Relaxed crystal structures

In2HfGeTe6 (P-62m), relaxed in r2SCAN+rVV10:
{"group": "P-62m", "cell": {"a": 7.052, "c": 7.721}, "sites": [["In", "2c", "1/3", "2/3", 0], ["Hf", "1a", 0, 0, 0], ["Ge", "1b", 0, 0, 0.5], ["Te", "6i", 0.3152, 0, 0.2396]]}

In2HfGeTe6 (R3), relaxed in r2SCAN+rVV10:
{"group": "R3", "cell": {"a": 7.263, "c": 21.194}, "sites": [["In", "3a", 0, 0, 0.0685], ["Ge", "3a", 0, 0, -0.0548], ["Hf", "3a", 0, 0, 0.3306], ["In", "3a", 0, 0, 0.6548], ["Te", "9b", 0.3781, -0.0028, 0.0807], ["Te", "9b", 0.6448, -0.02, -0.093]]}

In2HfGeTe6 (P3), relaxed in r2SCAN+rVV10:
{"group": "P3", "cell": {"a": 7.151, "c": 14.426}, "sites": [["Ge", "1a", 0, 0, 0.0824], ["Ge", "1a", 0, 0, -0.0853], ["In", "1b", "1/3", "2/3", -0.0008], ["In", "1c", "2/3", "1/3", -0.0167], ["Te", "3d", 0.3569, 0.018, 0.1301], ["Te", "3d", 0.6495, -0.0104, -0.1371], ["In", "1b", "1/3", "2/3", 0.276], ["In", "1b", "1/3", "2/3", 0.5288], ["Hf", "1a", 0, 0, 0.5203], ["Hf", "1c", "2/3", "1/3", 0.5217], ["Te", "3d", 0.6819, 0.6675, 0.6381], ["Te", "3d", 0.9835, 0.6659, 0.4006]]}

In2HfGeTe6 (P-3), relaxed in r2SCAN+rVV10:
{"group": "P-3", "cell": {"a": 7.13, "c": 44.032}, "sites": [["Ge", "2c", 0, 0, 0.0274], ["In", "2d", "1/3", "2/3", 0.0001], ["Te", "6g", 0.3484, 0.0013, 0.0432], ["Ge", "2d", "2/3", "1/3", 0.1363], ["Ge", "2d", "2/3", "1/3", 0.191], ["In", "2c", 0, 0, 0.1638], ["In", "2d", "1/3", "2/3", 0.1637], ["Te", "6g", 0.0143, 0.3337, 0.2069], ["Te", "6g", 0.3184, 0.3325, 0.1205], ["Hf", "2c", 0, 0, 0.3207], ["Hf", "2d", "1/3", "2/3", 0.3207], ["Hf", "2d", "2/3", "1/3", 0.3211], ["Te", "6g", 0.3327, -0.0006, 0.359], ["Te", "6g", 0.6667, 0.0009, 0.2826], ["In", "2c", 0, 0, 0.4686], ["In", "2d", "1/3", "2/3", 0.4686], ["In", "2d", "2/3", "1/3", 0.4686], ["Te", "6g", 0.6667, 0, 0.4348]]}

In2HfGeTe6 (P-3m1), relaxed in r2SCAN+rVV10:
{"group": "P-3m1", "cell": {"a": 4.229, "c": 21.419}, "sites": [["Ge", "1a", 0, 0, 0], ["Te", "2d", "1/3", "2/3", 0.076], ["In", "2d", "1/3", "2/3", 0.2028], ["Te", "2d", "2/3", "1/3", 0.2686], ["Te", "2d", "1/3", "2/3", 0.4238], ["Hf", "1b", 0, 0, 0.5]]}

In2HfGeTe6 (C2), relaxed in r2SCAN+rVV10:
{"group": "C2", "cell": {"a": 14.871, "b": 12.597, "c": 7.072, "beta": 94.47}, "sites": [["Hf", "2a", 0, 0.907, 0], ["Hf", "2b", 0, 0.0708, 0.5], ["In", "2a", 0, 0.2572, 0], ["In", "2b", 0, 0.6501, 0.5], ["Ge", "4c", 0.3047, 0.0853, 1.0399], ["In", "4c", 0.6929, 0.9024, 0.5188], ["Te", "4c", 0.1043, 0.0744, 0.8449], ["Te", "4c", 0.8835, 0.9097, 0.6531], ["Te", "4c", 0.3921, 0.2615, 0.1939], ["Te", "4c", 0.6279, 0.719, 0.3293], ["Te", "4c", 0.332, 0.1033, 0.6622], ["Te", "4c", 0.5756, 0.94, 0.8026]]}

NaInHfGeTe6 (C2), no spin, relaxed in r2SCAN+rVV10:
{"group": "C2", "cell": {"a": 13.989, "b": 12.942, "c": 7.529, "beta": 102.38}, "sites": [["Hf", "2a", 0, 0.907, 0], ["Hf", "2b", 0, 0.1328, 0.5], ["Na", "2a", 0, 0.2626, 0], ["Na", "2b", 0, 0.7775, 0.5], ["Ge", "4c", 0.3107, 0.1052, 0.9338], ["In", "4c", 0.688, 0.9454, 0.5686], ["Te", "4c", 0.1144, 0.0794, 0.859], ["Te", "4c", 0.8951, 0.9588, 0.6442], ["Te", "4c", 0.353, 0.2838, 0.0965], ["Te", "4c", 0.6339, 0.7602, 0.3886], ["Te", "4c", 0.3717, 0.1194, 0.6388], ["Te", "4c", 0.609, 0.9516, 0.8757]]}

In2HfGeTe6 (P3), relaxed in r2SCAN+rVV10:
{"group": "P3", "cell": {"a": 7.129, "c": 44.043}, "sites": [["Ge", "1a", 0, 0, 0.0274], ["Ge", "1a", 0, 0, 0.9727], ["In", "1b", "1/3", "2/3", 0.0002], ["In", "1c", "2/3", "1/3", -0.0001], ["Te", "3d", 0.3484, 0.0014, 0.0433], ["Te", "3d", 0.6516, 0.9987, 0.9568], ["Ge", "1c", "2/3", "1/3", 0.1363], ["Ge", "1c", "2/3", "1/3", 0.191], ["In", "1a", 0, 0, 0.1638], ["In", "1b", "1/3", "2/3", 0.1637], ["Te", "3d", 0.0144, 0.3338, 0.2069], ["Te", "3d", 0.3183, 0.3325, 0.1205], ["Ge", "1b", "1/3", "2/3", 0.8637], ["Ge", "1b", "1/3", "2/3", 0.8089], ["In", "1a", 0, 0, 0.8363], ["In", "1c", "2/3", "1/3", 0.8364], ["Te", "3d", 0.9854, 0.6662, 0.7931], ["Te", "3d", 0.6814, 0.6675, 0.8796], ["Hf", "1a", 0, 0, 0.3206], ["Hf", "1b", "1/3", "2/3", 0.3206], ["Hf", "1c", "2/3", "1/3", 0.3211], ["Te", "3d", 0.3327, -0.0006, 0.3589], ["Te", "3d", 0.6667, 0.0009, 0.2825], ["Hf", "1a", 0, 0, 0.4714], ["Hf", "1b", "1/3", "2/3", 0.4714], ["Hf", "1c", "2/3", "1/3", 0.4714], ["Te", "3d", 0.3333, 0, 0.5096], ["Te", "3d", 0.6667, 0, 0.4332], ["In", "1a", 0, 0, 0.6192], ["In", "1b", "1/3", "2/3", 0.6189], ["In", "1c", "2/3", "1/3", 0.6192], ["In", "1a", 0, 0, 0.6821], ["In", "1b", "1/3", "2/3", 0.6817], ["In", "1c", "2/3", "1/3", 0.6821], ["Te", "3d", 0.6673, 0.0006, 0.5854], ["Te", "3d", 0.3333, -0.0012, 0.7157]]}

InHfTe3 (C2/m), relaxed in r2SCAN+rVV10:
{"group": "C2/m", "cell": {"a": 7.111, "b": 12.422, "c": 7.979, "beta": 110.08}, "sites": [["In", "2b", 0, 0.5, 0], ["Hf", "4g", 0, 0.1605, 0], ["In", "2c", 0, 0, 0.5], ["Te", "4i", 0.2448, 0, 0.2382], ["Te", "8j", 0.2537, 0.3252, 0.2241]]}

In2HfGeTe6 (P21/m), relaxed in r2SCAN+rVV10:
{"group": "P2_1/m", "cell": {"a": 7.379, "b": 4.132, "c": 20.501, "beta": 89.72}, "sites": [["In", "2e", 0.0804, 0.25, 0.4015], ["In", "2e", 0.4119, 0.25, 0.5918], ["Hf", "2e", 0.4193, 0.25, 0.0778], ["Ge", "2e", 0.7405, 0.25, 0.776], ["Te", "2e", 0.0891, 0.25, 0.6729], ["Te", "2e", 0.0955, 0.25, 0.1557], ["Te", "2e", 0.4198, 0.25, 0.3307], ["Te", "2e", 0.4173, 0.25, 0.8418], ["Te", "2e", 0.7488, 0.25, 0.0013], ["Te", "2e", 0.7531, 0.25, 0.5003]]}

In2HfGeTe6 (P3), relaxed in r2SCAN:
{"group": "P3", "cell": {"a": 7.172, "c": 45.888}, "sites": [["Ge", "1a", 0, 0, 0.0264], ["Ge", "1a", 0, 0, 0.9738], ["In", "1b", "1/3", "2/3", 0.0001], ["In", "1c", "2/3", "1/3", 0], ["Te", "3d", 0.3469, 0.0006, 0.0416], ["Te", "3d", 0.6532, 0.9994, 0.9586], ["Ge", "1c", "2/3", "1/3", 0.1369], ["Ge", "1c", "2/3", "1/3", 0.1896], ["In", "1a", 0, 0, 0.1633], ["In", "1b", "1/3", "2/3", 0.1633], ["Te", "3d", 0.0132, 0.3335, 0.2048], ["Te", "3d", 0.3199, 0.3329, 0.1218], ["Ge", "1b", "1/3", "2/3", 0.8633], ["Ge", "1b", "1/3", "2/3", 0.8107], ["In", "1a", 0, 0, 0.8368], ["In", "1c", "2/3", "1/3", 0.8369], ["Te", "3d", 0.987, 0.6665, 0.7954], ["Te", "3d", 0.6802, 0.6671, 0.8784], ["Hf", "1a", 0, 0, 0.3198], ["Hf", "1b", "1/3", "2/3", 0.3198], ["Hf", "1c", "2/3", "1/3", 0.3201], ["Te", "3d", 0.3329, -0.0004, 0.3564], ["Te", "3d", 0.6667, 0.0005, 0.2833], ["Hf", "1a", 0, 0, 0.4701], ["Hf", "1b", "1/3", "2/3", 0.4701], ["Hf", "1c", "2/3", "1/3", 0.4701], ["Te", "3d", 0.3333, 0, 0.5067], ["Te", "3d", 0.6667, 0, 0.4336], ["In", "3d", 0.3333, -0.0008, 0.6203], ["In", "3d", 0.3333, -0.0005, 0.6809], ["Te", "1a", 0, 0, 0.5881], ["Te", "1b", "1/3", "2/3", 0.5879], ["Te", "1c", "2/3", "1/3", 0.5882], ["Te", "1a", 0, 0, 0.713], ["Te", "1b", "1/3", "2/3", 0.7133], ["Te", "1c", "2/3", "1/3", 0.713]]}

In2HfGeTe6 (P21/m), relaxed in r2SCAN:
{"group": "P2_1/m", "cell": {"a": 7.476, "b": 4.158, "c": 20.899, "beta": 89.23}, "sites": [["In", "2e", 0.086, 0.25, 0.4037], ["In", "2e", 0.4083, 0.25, 0.5918], ["Hf", "2e", 0.4225, 0.25, 0.0777], ["Ge", "2e", 0.7295, 0.25, 0.7772], ["Te", "2e", 0.0812, 0.25, 0.6686], ["Te", "2e", 0.107, 0.25, 0.1572], ["Te", "2e", 0.424, 0.25, 0.3334], ["Te", "2e", 0.414, 0.25, 0.8445], ["Te", "2e", 0.7443, 0.25, -0.001], ["Te", "2e", 0.7515, 0.25, 0.5001]]}
